Relaxed structures from a DFT study of an adlayer of acac on Al/Co-terminated CoAl(110)

They can include metastable forms and reference structures, such as a clean host or a free molecule. Learned potentials proposed many of the starting structures, and made any amorphous part.

A slab (Al56C10Co56H14O4), relaxed in rev-vdW-DF2 with the first 56 atoms held:
140
Lattice="13.9062 0 0 -4.6354 11.472 0 0 0 27.5" pbc="T T F"
Al 0 0 6
Al 6.953 0 6
Co 4.635 0.819 6
Co 11.589 0.819 6
Al 2.318 1.639 6
Al 9.271 1.639 6
Co 0 2.458 6
Co 6.953 2.458 6
Al 4.635 3.278 6
Al 11.589 3.278 6
Co 2.318 4.097 6
Co 9.271 4.097 6
Al 0 4.917 6
Al 6.953 4.917 6
Co -2.318 5.736 6
Co 4.635 5.736 6
Al 2.318 6.555 6
Al 9.271 6.555 6
Co 0 7.375 6
Co 6.953 7.375 6
Al -2.318 8.194 6
Al 4.635 8.194 6
Co 2.318 9.014 6
Co 9.271 9.014 6
Al 0 9.833 6
Al 6.953 9.833 6
Co -2.318 10.653 6
Co 4.635 10.653 6
Al 3.477 0 8.007
Al 10.43 0 8.007
Co 1.159 0.819 8.007
Co 8.112 0.819 8.007
Al 5.794 1.639 8.007
Al 12.747 1.639 8.007
Co 3.477 2.458 8.007
Co 10.43 2.458 8.007
Al 1.159 3.278 8.007
Al 8.112 3.278 8.007
Co -1.159 4.097 8.007
Co 5.794 4.097 8.007
Al 3.477 4.917 8.007
Al 10.43 4.917 8.007
Co 1.159 5.736 8.007
Co 8.112 5.736 8.007
Al -1.159 6.555 8.007
Al 5.794 6.555 8.007
Co 3.477 7.375 8.007
Co 10.43 7.375 8.007
Al 1.159 8.194 8.007
Al 8.112 8.194 8.007
Co -1.159 9.014 8.007
Co 5.794 9.014 8.007
Al -3.477 9.833 8.007
Al 3.477 9.833 8.007
Co 1.159 10.653 8.007
Co 8.112 10.653 8.007
Al 6.944 0.007 9.991
Al 13.899 0.002 10.001
Co 4.627 0.811 9.987
Co 11.582 0.817 9.981
Al 2.315 1.643 9.998
Al 9.274 1.635 10.004
Co 6.956 2.449 9.989
Co 0.01 2.457 9.981
Al 4.627 3.267 9.991
Al 11.595 3.27 9.984
Co 2.328 4.111 10.003
Co 9.286 4.09 9.986
Al 0.012 4.915 10.019
Al 6.962 4.9 9.979
Co 4.655 5.732 10.044
Co -2.315 5.759 10.033
Al 2.347 6.571 10.034
Al 9.27 6.552 9.984
Al -2.291 8.215 10.039
Co 2.325 9.017 9.967
Co 9.273 8.984 10.042
Al -0.013 9.832 10.018
Al 6.932 9.818 10.024
Co -2.319 10.643 10.003
Co 4.63 10.644 9.975
Co -0.011 7.372 10.053
Co 6.955 7.359 10.051
Al 4.642 8.182 10.056
Co 1.169 0.84 11.919
Co 8.099 0.825 11.921
Co 3.48 2.45 11.92
Co 10.476 2.443 11.927
Co 5.885 3.935 11.868
Co -1.149 4.012 11.894
Co 8.232 5.585 11.858
Co 1.248 5.697 11.928
Co 1.142 10.673 11.913
Co 8.05 10.694 11.893
Co 10.507 7.312 11.957
Al 1.15 8.228 12.025
Al 3.413 9.921 12.045
Al 3.459 0.017 12.111
Al 10.394 0.046 12.123
Al 12.771 1.618 12.142
Al 8.182 3.205 12.149
Al 1.177 3.262 12.139
Al 10.503 4.849 12.125
Al 3.544 4.901 12.146
Al 5.923 6.387 12.113
Co 3.41 7.504 12.084
Co -1.181 9.04 12.1
Co 5.699 9.134 12.054
Al -3.523 9.921 12.094
Al 5.785 1.581 12.152
Al -1.116 6.406 12.222
Al 8.053 8.184 12.158
O 9.662 8.517 13.318
O 4.767 5.687 13.475
O 6.963 7.272 13.483
C 3.966 6.836 13.848
C 6.106 8.41 13.821
O -0.442 6.887 13.871
C 10.757 7.783 13.852
C 4.66 8.129 13.856
C -0.659 8.245 14.025
C -2.004 8.722 13.968
H 4.128 8.869 14.466
H 1.346 8.859 14.644
H -2.218 9.629 14.556
H 2.372 5.69 14.773
H 9.5 6.297 14.784
H 7.689 9.552 14.77
C 3.085 6.491 15.022
C 10.407 6.88 15.002
C 0.299 8.941 14.966
C 6.673 9.191 14.983
H 0.058 10.01 15.046
H 11.243 6.194 15.201
H 6.043 10.066 15.2
H 2.509 7.359 15.359
H 3.722 6.146 15.856
H 10.232 7.483 15.912
H 6.71 8.548 15.882
H 0.21 8.469 15.962

A slab (Al56C15Co56H21O6), relaxed in rev-vdW-DF2 with the first 56 atoms held:
154
Lattice="13.9062 0 0 -4.6354 11.472 0 0 0 27.5" pbc="T T F"
Al 0 0 6
Al 6.953 0 6
Co 4.635 0.819 6
Co 11.589 0.819 6
Al 2.318 1.639 6
Al 9.271 1.639 6
Co 0 2.458 6
Co 6.953 2.458 6
Al 4.635 3.278 6
Al 11.589 3.278 6
Co 2.318 4.097 6
Co 9.271 4.097 6
Al 0 4.917 6
Al 6.953 4.917 6
Co -2.318 5.736 6
Co 4.635 5.736 6
Al 2.318 6.555 6
Al 9.271 6.555 6
Co 0 7.375 6
Co 6.953 7.375 6
Al -2.318 8.194 6
Al 4.635 8.194 6
Co 2.318 9.014 6
Co 9.271 9.014 6
Al 0 9.833 6
Al 6.953 9.833 6
Co -2.318 10.653 6
Co 4.635 10.653 6
Al 3.477 0 8.007
Al 10.43 0 8.007
Co 1.159 0.819 8.007
Co 8.112 0.819 8.007
Al 5.794 1.639 8.007
Al 12.747 1.639 8.007
Co 3.477 2.458 8.007
Co 10.43 2.458 8.007
Al 1.159 3.278 8.007
Al 8.112 3.278 8.007
Co -1.159 4.097 8.007
Co 5.794 4.097 8.007
Al 3.477 4.917 8.007
Al 10.43 4.917 8.007
Co 1.159 5.736 8.007
Co 8.112 5.736 8.007
Al -1.159 6.555 8.007
Al 5.794 6.555 8.007
Co 3.477 7.375 8.007
Co 10.43 7.375 8.007
Al 1.159 8.194 8.007
Al 8.112 8.194 8.007
Co -1.159 9.014 8.007
Co 5.794 9.014 8.007
Al -3.477 9.833 8.007
Al 3.477 9.833 8.007
Co 1.159 10.653 8.007
Co 8.112 10.653 8.007
Al 6.956 0.007 9.983
Co 4.613 0.812 10.042
Co 11.584 0.808 9.979
Al 9.279 1.632 9.999
Al 2.343 1.659 10.04
Co 0.029 2.421 10.026
Co 6.967 2.46 9.972
Al 4.628 3.272 10.002
Al 11.584 3.26 9.958
Co 2.334 4.105 10.019
Co 9.279 4.086 9.984
Al 0.006 4.919 10.002
Al 6.962 4.905 9.972
Co 4.652 5.731 10.037
Co 11.578 5.757 10.015
Al 9.263 6.545 9.982
Al 2.348 6.576 10.027
Co -0.009 7.373 10.037
Co 6.955 7.36 10.043
Al -2.299 8.205 10.014
Co 2.334 9.022 9.973
Co 9.271 8.979 10.041
Al -0.008 9.829 10.02
Al 6.931 9.812 10.008
Co 4.64 10.644 9.976
Co -2.33 10.665 10.049
Al 9.251 11.458 9.999
Al 4.646 8.184 10.058
Co -1.214 4.025 11.83
Co 8.12 0.827 11.914
Co 10.48 2.442 11.924
Co 5.901 3.961 11.865
Co 8.218 5.585 11.858
Co 1.238 5.72 11.92
Co 10.503 7.305 11.948
Co 1.208 10.635 11.908
Co 8.033 10.661 11.881
Co 1.236 0.789 11.997
Al 5.839 1.598 12.019
Al 1.172 8.214 12.014
Co -1.158 8.939 12.039
Al 10.398 0.043 12.139
Al 12.736 1.605 12.127
Co 3.524 2.462 12.077
Al 8.195 3.206 12.147
Al 1.15 3.353 12.083
Al 3.536 4.925 12.12
Al 10.474 4.853 12.123
Al 5.915 6.403 12.091
Co 3.43 7.492 12.089
Co 5.735 9.125 12.053
Al -3.52 9.87 12.067
Al 3.458 9.912 12.051
Al -1.136 6.383 12.177
Al 8.067 8.16 12.156
Al -1.145 11.343 12.181
O 9.708 8.525 13.339
O 0.492 2.034 13.374
O 4.793 5.633 13.466
O 6.987 7.23 13.48
O 4.183 0.26 13.848
O -0.421 6.788 13.826
C 3.989 6.79 13.844
C -3.097 7.771 13.838
C 6.128 8.376 13.812
C 1.582 1.305 13.89
C 4.682 8.082 13.863
C -1.925 8.681 13.93
C 4.08 1.631 14.007
C 2.77 2.202 13.971
C -0.594 8.156 13.972
H 4.15 8.817 14.481
H -2.089 9.585 14.534
H 2.621 3.108 14.58
H 1.436 8.673 14.582
H 6.139 1.886 14.679
H 2.363 5.67 14.754
H 9.539 6.314 14.799
H 7.716 9.489 14.783
C 5.121 2.217 14.936
H 5.092 3.316 14.931
C 0.395 8.816 14.905
H -4.271 11.296 14.895
C 3.121 6.424 15.023
C 10.467 6.872 14.993
C 6.693 9.141 14.988
H 0.206 9.895 14.977
C 1.227 0.476 15.096
H 11.288 6.162 15.168
H 6.072 10.023 15.205
H 2.591 7.295 15.422
H -2.548 11.339 15.403
H 3.765 6.014 15.823
H 0.973 1.149 15.937
H 10.333 7.476 15.911
H 0.287 8.347 15.901
H 6.717 8.491 15.882
H 4.91 1.852 15.958

A slab (Al56C15Co56H21O6), relaxed in rev-vdW-DF2 with the first 56 atoms held:
154
Lattice="13.9062 0 0 -4.6354 11.472 0 0 0 27.5" pbc="T T F"
Al 0 0 6
Al 6.953 0 6
Co 4.635 0.819 6
Co 11.589 0.819 6
Al 2.318 1.639 6
Al 9.271 1.639 6
Co 0 2.458 6
Co 6.953 2.458 6
Al 4.635 3.278 6
Al 11.589 3.278 6
Co 2.318 4.097 6
Co 9.271 4.097 6
Al 0 4.917 6
Al 6.953 4.917 6
Co -2.318 5.736 6
Co 4.635 5.736 6
Al 2.318 6.555 6
Al 9.271 6.555 6
Co 0 7.375 6
Co 6.953 7.375 6
Al -2.318 8.194 6
Al 4.635 8.194 6
Co 2.318 9.014 6
Co 9.271 9.014 6
Al 0 9.833 6
Al 6.953 9.833 6
Co -2.318 10.653 6
Co 4.635 10.653 6
Al 3.477 0 8.007
Al 10.43 0 8.007
Co 1.159 0.819 8.007
Co 8.112 0.819 8.007
Al 5.794 1.639 8.007
Al 12.747 1.639 8.007
Co 3.477 2.458 8.007
Co 10.43 2.458 8.007
Al 1.159 3.278 8.007
Al 8.112 3.278 8.007
Co -1.159 4.097 8.007
Co 5.794 4.097 8.007
Al 3.477 4.917 8.007
Al 10.43 4.917 8.007
Co 1.159 5.736 8.007
Co 8.112 5.736 8.007
Al -1.159 6.555 8.007
Al 5.794 6.555 8.007
Co 3.477 7.375 8.007
Co 10.43 7.375 8.007
Al 1.159 8.194 8.007
Al 8.112 8.194 8.007
Co -1.159 9.014 8.007
Co 5.794 9.014 8.007
Al -3.477 9.833 8.007
Al 3.477 9.833 8.007
Co 1.159 10.653 8.007
Co 8.112 10.653 8.007
Al 6.959 0.012 9.985
Co 4.611 0.818 10.044
Co 11.584 0.814 9.975
Al 9.278 1.633 9.998
Al 2.342 1.665 10.042
Co 0.024 2.426 10.027
Co 6.969 2.462 9.963
Al 4.629 3.275 10
Al 11.579 3.262 9.959
Co 2.333 4.108 10.022
Co 9.284 4.08 9.97
Al 0 4.92 10.004
Al 6.964 4.913 9.97
Co 11.575 5.761 10.017
Al 9.258 6.541 9.978
Al 2.335 6.576 10.018
Co -0.019 7.376 10.036
Al -2.304 8.207 10.015
Co 2.323 9.027 9.98
Co 9.276 8.983 10.038
Al -0.016 9.836 10.02
Al 6.958 9.827 9.983
Co 4.656 10.629 10.007
Co -2.333 10.67 10.048
Al 9.258 11.468 9.989
Co 4.647 5.74 10.066
Co 6.928 7.388 10.054
Al 4.61 8.165 10.052
Co -1.235 4.036 11.834
Co 8.121 0.842 11.917
Co 10.463 2.451 11.928
Co 5.899 3.987 11.856
Co 1.236 5.728 11.911
Co 8.156 5.66 11.853
Co 1.203 10.657 11.907
Co 8.05 10.687 11.864
Co 1.228 0.798 11.998
Al 5.838 1.624 12.015
Co 10.496 7.313 11.961
Al 1.126 8.235 12.006
Co -1.185 8.949 12.041
Co 5.74 9.072 11.979
Al 10.402 0.041 12.112
Al 12.726 1.62 12.128
Co 3.517 2.48 12.087
Al 8.182 3.246 12.135
Al 1.138 3.362 12.078
Al 3.557 4.924 12.13
Al 10.432 4.874 12.106
Co 3.354 7.511 12.127
Al 8.112 8.151 12.136
Al -3.525 9.88 12.076
Al 3.447 9.921 12.063
Al -1.141 6.388 12.193
Al 5.892 6.417 12.203
Al -1.15 11.356 12.174
O 0.483 2.047 13.374
O 6.47 7.847 13.405
O 9.668 8.548 13.363
O 4.732 5.735 13.589
O 4.175 0.263 13.842
O -0.451 6.812 13.849
C -3.129 7.783 13.847
C 1.571 1.309 13.888
C 3.748 6.716 13.928
C -1.962 8.7 13.931
C 5.477 8.699 13.909
C 4.073 1.633 14.008
C 2.762 2.202 13.975
C 4.132 8.105 13.992
C -0.629 8.181 13.977
H -2.131 9.608 14.528
H 2.614 3.103 14.589
H 2.263 5.272 14.595
H 1.393 8.721 14.604
H 3.461 8.723 14.601
H 6.132 1.889 14.676
H 9.53 6.317 14.819
H 6.92 10.042 14.767
C 5.113 2.214 14.938
H 5.082 3.313 14.942
C 0.348 8.857 14.914
H -4.284 11.3 14.895
C 2.792 6.167 14.961
C 10.45 6.888 15.01
C 5.941 9.606 15.015
H 0.152 9.935 14.972
C 1.211 0.485 15.097
H 11.279 6.187 15.182
H 2.024 6.893 15.241
H 5.225 10.427 15.17
H -2.564 11.352 15.411
H 0.953 1.162 15.933
H 3.371 5.889 15.86
H 10.315 7.496 15.925
H 0.231 8.401 15.915
H 4.905 1.841 15.959
H 6.027 9.038 15.959

A slab (Al56C15Co56H21O6), relaxed in rev-vdW-DF2 with the first 56 atoms held:
154
Lattice="13.9062 0 0 -4.6354 11.472 0 0 0 27.5" pbc="T T F"
Al 0 0 6
Al 6.953 0 6
Co 4.635 0.819 6
Co 11.589 0.819 6
Al 2.318 1.639 6
Al 9.271 1.639 6
Co 0 2.458 6
Co 6.953 2.458 6
Al 4.635 3.278 6
Al 11.589 3.278 6
Co 2.318 4.097 6
Co 9.271 4.097 6
Al 0 4.917 6
Al 6.953 4.917 6
Co -2.318 5.736 6
Co 4.635 5.736 6
Al 2.318 6.555 6
Al 9.271 6.555 6
Co 0 7.375 6
Co 6.953 7.375 6
Al -2.318 8.194 6
Al 4.635 8.194 6
Co 2.318 9.014 6
Co 9.271 9.014 6
Al 0 9.833 6
Al 6.953 9.833 6
Co -2.318 10.653 6
Co 4.635 10.653 6
Al 3.477 0 8.007
Al 10.43 0 8.007
Co 1.159 0.819 8.007
Co 8.112 0.819 8.007
Al 5.794 1.639 8.007
Al 12.747 1.639 8.007
Co 3.477 2.458 8.007
Co 10.43 2.458 8.007
Al 1.159 3.278 8.007
Al 8.112 3.278 8.007
Co -1.159 4.097 8.007
Co 5.794 4.097 8.007
Al 3.477 4.917 8.007
Al 10.43 4.917 8.007
Co 1.159 5.736 8.007
Co 8.112 5.736 8.007
Al -1.159 6.555 8.007
Al 5.794 6.555 8.007
Co 3.477 7.375 8.007
Co 10.43 7.375 8.007
Al 1.159 8.194 8.007
Al 8.112 8.194 8.007
Co -1.159 9.014 8.007
Co 5.794 9.014 8.007
Al -3.477 9.833 8.007
Al 3.477 9.833 8.007
Co 1.159 10.653 8.007
Co 8.112 10.653 8.007
Al 6.955 0.018 10
Co 4.621 0.821 9.962
Co 11.605 0.8 10
Al 2.321 1.645 10
Al 9.274 1.633 10.029
Co 0.032 2.439 9.996
Al 4.636 3.289 10.007
Al 11.591 3.268 9.962
Co 2.321 4.118 10.008
Co 9.261 4.069 10.04
Al 0.023 4.934 9.985
Al 6.942 4.901 10.03
Co 4.636 5.716 10.005
Co 11.569 5.763 9.985
Al 9.252 6.539 10.025
Al 2.316 6.56 10.014
Co 6.955 7.348 9.994
Co -0.005 7.388 10.008
Al -2.297 8.22 10.04
Al 4.626 8.189 9.987
Co 2.323 9.037 9.96
Al -0.003 9.844 9.997
Al 6.95 9.815 9.999
Co 4.608 10.648 9.975
Al 9.255 11.446 10.042
Co 6.971 2.493 10.079
Co 9.283 9.002 10.079
Co -2.327 10.659 10.082
Co -1.133 4.09 11.811
Co 3.457 2.476 11.908
Co 10.504 2.486 11.914
Co 3.468 7.407 11.918
Co 5.752 8.986 11.907
Co 1.161 10.688 11.907
Co 8.12 0.765 11.979
Co 1.094 0.868 12.004
Al 5.731 1.638 11.957
Al 12.794 1.728 12.04
Al 10.471 4.894 12.02
Co 1.165 5.732 11.992
Co 8.006 5.748 11.964
Al -1.174 6.458 12.024
Co 10.509 7.323 11.986
Al 1.216 8.233 11.975
Al 5.757 11.437 11.957
Al 3.506 0.007 12.091
Al 1.171 3.315 12.083
Co 5.772 4.139 12.124
Al 3.454 4.957 12.119
Al 5.715 6.598 12.065
Al 8.05 8.187 12.079
Co -1.062 8.997 12.065
Al 3.469 9.822 12.111
Co 8.023 10.661 12.052
Al -3.482 9.824 12.218
Al 8.289 3.228 12.306
O 9.94 8.437 13.515
O -3.003 11.195 13.528
O 11.799 1.563 13.59
O 7.996 4.617 13.616
O -0.211 6.615 13.59
C 11.895 0.176 13.845
O 7.921 1.964 13.751
C 0.519 0.473 13.891
C 6.625 4.633 13.885
C -2.859 7.682 13.884
C -0.323 7.999 13.859
C -1.647 8.549 13.955
C 8.576 11.081 13.952
C 5.995 3.303 14.106
C 6.762 2.132 14.351
H 9.814 0.017 14.511
H 5.035 3.334 14.628
H 1.747 8.212 14.552
H -1.757 9.418 14.619
H 8.674 10.212 14.618
H 6.633 6.664 14.667
H 6.434 0.068 14.757
H 9.854 6.13 14.8
C 6.189 11.169 14.81
H 1.711 1.993 14.853
C 6.253 5.665 14.934
C 0.719 8.472 14.854
H 6.2 10.074 14.902
C 0.766 1.453 15.01
C 10.788 6.683 14.982
H 0.656 9.559 14.996
H -0.058 2.178 15.073
H 5.163 5.73 15.063
H -2.284 5.972 15.055
C 6.308 1.041 15.262
H 5.259 1.166 15.562
H 11.035 0.155 15.794
H 0.518 7.963 15.813
H 6.71 5.373 15.897
H 0.817 0.908 15.972
H 10.704 7.214 15.95
H 6.943 1.034 16.165

A slab (Al56C15Co56H21O6), relaxed in rev-vdW-DF2 with the first 56 atoms held:
154
Lattice="13.9062 0 0 -4.6354 11.472 0 0 0 27.5" pbc="T T F"
Al 0 0 6
Al 6.953 0 6
Co 4.635 0.819 6
Co 11.589 0.819 6
Al 2.318 1.639 6
Al 9.271 1.639 6
Co 0 2.458 6
Co 6.953 2.458 6
Al 4.635 3.278 6
Al 11.589 3.278 6
Co 2.318 4.097 6
Co 9.271 4.097 6
Al 0 4.917 6
Al 6.953 4.917 6
Co -2.318 5.736 6
Co 4.635 5.736 6
Al 2.318 6.555 6
Al 9.271 6.555 6
Co 0 7.375 6
Co 6.953 7.375 6
Al -2.318 8.194 6
Al 4.635 8.194 6
Co 2.318 9.014 6
Co 9.271 9.014 6
Al 0 9.833 6
Al 6.953 9.833 6
Co -2.318 10.653 6
Co 4.635 10.653 6
Al 3.477 0 8.007
Al 10.43 0 8.007
Co 1.159 0.819 8.007
Co 8.112 0.819 8.007
Al 5.794 1.639 8.007
Al 12.747 1.639 8.007
Co 3.477 2.458 8.007
Co 10.43 2.458 8.007
Al 1.159 3.278 8.007
Al 8.112 3.278 8.007
Co -1.159 4.097 8.007
Co 5.794 4.097 8.007
Al 3.477 4.917 8.007
Al 10.43 4.917 8.007
Co 1.159 5.736 8.007
Co 8.112 5.736 8.007
Al -1.159 6.555 8.007
Al 5.794 6.555 8.007
Co 3.477 7.375 8.007
Co 10.43 7.375 8.007
Al 1.159 8.194 8.007
Al 8.112 8.194 8.007
Co -1.159 9.014 8.007
Co 5.794 9.014 8.007
Al -3.477 9.833 8.007
Al 3.477 9.833 8.007
Co 1.159 10.653 8.007
Co 8.112 10.653 8.007
Al 6.961 0.006 9.976
Co 11.561 0.839 10.044
Al 9.267 1.629 10.028
Al 2.349 1.664 10.038
Co 0.02 2.422 10.035
Co 6.961 2.456 9.982
Al 4.629 3.287 10.035
Al 11.581 3.267 9.966
Co 2.318 4.107 10.027
Co 9.276 4.077 10.007
Al 0.003 4.924 10
Al 6.947 4.915 9.988
Co 4.634 5.735 9.995
Co 11.561 5.76 10.009
Al 9.253 6.547 10.01
Al 2.324 6.56 10.01
Co -0.005 7.379 10.018
Co 6.949 7.359 9.973
Al -2.299 8.209 10.03
Al 4.641 8.188 9.992
Co 2.337 9.029 9.964
Co 9.299 8.978 10.026
Al 0.004 9.838 10.006
Al 6.941 9.813 9.956
Co 4.641 10.659 10.043
Al 9.261 11.459 9.984
Co 4.616 0.823 10.054
Co -2.309 10.666 10.068
Co -1.227 4.066 11.819
Co 8.069 10.581 11.812
Co 8.021 0.885 11.909
Co 5.814 4.158 11.929
Co 8.056 5.728 11.915
Co 3.503 7.393 11.928
Co 5.816 8.99 11.895
Co 1.246 10.642 11.876
Co 1.252 0.78 11.981
Al 5.789 1.7 12.021
Co 10.396 2.551 12.009
Co 1.192 5.731 11.963
Co 10.508 7.359 12.021
Al 1.234 8.218 11.982
Co -1.067 8.944 12.026
Al 12.773 1.562 12.11
Co 3.465 2.471 12.115
Al 8.084 3.314 12.113
Al 1.13 3.355 12.086
Al 3.493 4.944 12.123
Al 10.364 4.944 12.061
Al -1.172 6.422 12.083
Al 8.079 8.16 12.093
Al 3.522 9.809 12.131
Al -3.507 9.875 12.097
Al 5.786 6.576 12.165
Al -1.103 11.348 12.227
Al 5.822 11.407 12.221
O 0.395 2.01 13.345
O 11.266 1.376 13.354
O 9.943 8.601 13.484
O 4.343 11.414 13.466
O -0.271 6.668 13.674
O 4.134 0.283 13.928
C 1.483 1.26 13.878
C -2.871 7.849 13.9
C -0.342 8.054 13.883
C -1.637 8.674 13.941
C 2.649 2.179 13.988
C 3.975 1.65 14.057
C 10.54 2.355 14.078
H 12.232 3.729 14.192
C 8.737 0.676 14.604
H 2.459 3.095 14.57
H 1.738 8.241 14.551
H -1.697 9.571 14.576
H 6.014 2.131 14.682
C 11.438 3.306 14.835
C 0.721 8.559 14.836
H -4.402 11.245 14.834
C 9.433 1.816 14.858
H 9.82 6.373 14.904
H 0.686 9.654 14.907
H 2.131 11.386 14.938
C 4.971 2.311 14.982
H 4.814 3.398 15.02
C 1.102 0.411 15.06
C 10.745 6.944 15.069
H 10.845 4.138 15.236
H -2.318 6.259 15.227
H -2.685 11.25 15.352
C 7.706 0.073 15.493
H 11.917 2.781 15.683
H 9.155 2.382 15.75
H 0.509 8.119 15.828
H 3.415 10.557 15.843
H 0.855 1.062 15.919
H 4.835 1.886 15.995
H 10.627 7.559 15.981
H 7.505 0.709 16.365

A slab (Al56C20Co56H28O8), relaxed in rev-vdW-DF2 with the first 56 atoms held:
168
Lattice="13.9062 0 0 -4.6354 11.472 0 0 0 27.5" pbc="T T F"
Al 0 0 6
Al 6.953 0 6
Co 4.635 0.819 6
Co 11.589 0.819 6
Al 2.318 1.639 6
Al 9.271 1.639 6
Co 0 2.458 6
Co 6.953 2.458 6
Al 4.635 3.278 6
Al 11.589 3.278 6
Co 2.318 4.097 6
Co 9.271 4.097 6
Al 0 4.917 6
Al 6.953 4.917 6
Co -2.318 5.736 6
Co 4.635 5.736 6
Al 2.318 6.555 6
Al 9.271 6.555 6
Co 0 7.375 6
Co 6.953 7.375 6
Al -2.318 8.194 6
Al 4.635 8.194 6
Co 2.318 9.014 6
Co 9.271 9.014 6
Al 0 9.833 6
Al 6.953 9.833 6
Co -2.318 10.653 6
Co 4.635 10.653 6
Al 3.477 0 8.007
Al 10.43 0 8.007
Co 1.159 0.819 8.007
Co 8.112 0.819 8.007
Al 5.794 1.639 8.007
Al 12.747 1.639 8.007
Co 3.477 2.458 8.007
Co 10.43 2.458 8.007
Al 1.159 3.278 8.007
Al 8.112 3.278 8.007
Co -1.159 4.097 8.007
Co 5.794 4.097 8.007
Al 3.477 4.917 8.007
Al 10.43 4.917 8.007
Co 1.159 5.736 8.007
Co 8.112 5.736 8.007
Al -1.159 6.555 8.007
Al 5.794 6.555 8.007
Co 3.477 7.375 8.007
Co 10.43 7.375 8.007
Al 1.159 8.194 8.007
Al 8.112 8.194 8.007
Co -1.159 9.014 8.007
Co 5.794 9.014 8.007
Al -3.477 9.833 8.007
Al 3.477 9.833 8.007
Co 1.159 10.653 8.007
Co 8.112 10.653 8.007
Al 6.946 0.003 9.971
Co 4.604 0.817 10.042
Co 11.562 0.84 10.042
Al 9.273 1.625 10.021
Al 2.344 1.667 10.031
Co 0.027 2.425 10.03
Co 6.965 2.445 9.982
Al 4.621 3.274 10.002
Al 11.6 3.273 9.969
Co 2.33 4.111 10.014
Co 9.294 4.073 10.007
Al 0.014 4.931 9.99
Al 6.96 4.904 9.973
Co 4.645 5.731 10.038
Co -2.322 5.768 10.012
Al 9.264 6.55 9.978
Al 2.344 6.579 10.024
Co -0.012 7.382 10.037
Co 6.953 7.355 10.032
Al -2.298 8.215 10.017
Al 4.639 8.177 10.037
Co 2.327 9.019 9.961
Co 9.283 8.973 10.029
Al -0.016 9.832 10.009
Al 6.928 9.806 9.977
Co -2.322 10.674 10.048
Co 4.64 10.652 10.019
Al 9.254 11.459 9.98
Co -1.181 4.095 11.824
Co 8.045 10.611 11.812
Co 8.031 0.876 11.914
Co 5.868 3.984 11.869
Co 8.197 5.626 11.861
Co 1.23 5.736 11.921
Co 1.19 10.633 11.877
Co 1.245 0.791 11.979
Al 5.782 1.614 12.021
Co 10.431 2.543 12.003
Co 10.5 7.333 11.965
Al 1.165 8.224 12.014
Co -1.158 8.969 12.047
Co 5.745 9.087 12.007
Al 3.437 9.887 12.015
Al 12.783 1.583 12.101
Co 3.485 2.49 12.083
Al 8.136 3.262 12.1
Al 1.158 3.368 12.072
Al 3.521 4.948 12.127
Al 10.46 4.926 12.061
Al 5.906 6.422 12.091
Co 3.423 7.501 12.087
Al 8.073 8.158 12.148
Al -3.519 9.886 12.055
Al -1.126 6.438 12.186
Al -1.134 11.366 12.223
Al 5.782 11.462 12.22
O 0.404 2.042 13.332
O 9.706 8.567 13.344
O 11.29 1.392 13.375
O 4.785 5.668 13.475
O 7.006 7.227 13.496
O 4.354 11.461 13.528
C 3.998 6.836 13.845
C 4.707 8.124 13.835
C 6.157 8.393 13.786
O 4.155 0.35 13.902
C 1.504 1.304 13.869
O -0.452 6.819 13.863
C -3.1 7.83 13.854
C -1.926 8.736 13.935
C 3.995 1.724 14.013
C 2.661 2.238 13.96
C -0.602 8.192 13.984
C 10.583 2.391 14.087
H 12.289 3.753 14.174
H 4.187 8.874 14.443
H -2.082 9.646 14.533
C 8.747 0.758 14.633
H 6.031 2.202 14.647
H 2.47 3.147 14.556
H 1.431 8.71 14.59
H 7.755 9.508 14.741
C 11.499 3.337 14.828
H 2.376 5.751 14.802
H 9.576 6.355 14.843
C 9.461 1.893 14.87
C 4.987 2.397 14.935
H 4.839 3.486 14.946
C 0.39 8.853 14.913
C 6.723 9.186 14.944
H -4.354 11.303 14.881
C 3.147 6.5 15.046
C 10.465 6.973 15.04
H 0.194 9.931 14.983
H 2.147 11.441 14.964
C 1.131 0.499 15.085
H 6.117 10.085 15.129
H 10.921 4.178 15.234
H 11.324 6.333 15.283
H 2.635 7.386 15.438
H -2.642 11.378 15.418
C 7.699 0.196 15.534
H 9.183 2.489 15.742
H 11.984 2.811 15.671
H 3.8 6.097 15.842
H 0.855 1.184 15.91
H 10.26 7.618 15.916
H 0.284 8.387 15.911
H 6.727 8.566 15.86
H 4.841 1.998 15.956
H 3.418 10.719 15.976
H 7.456 0.886 16.352
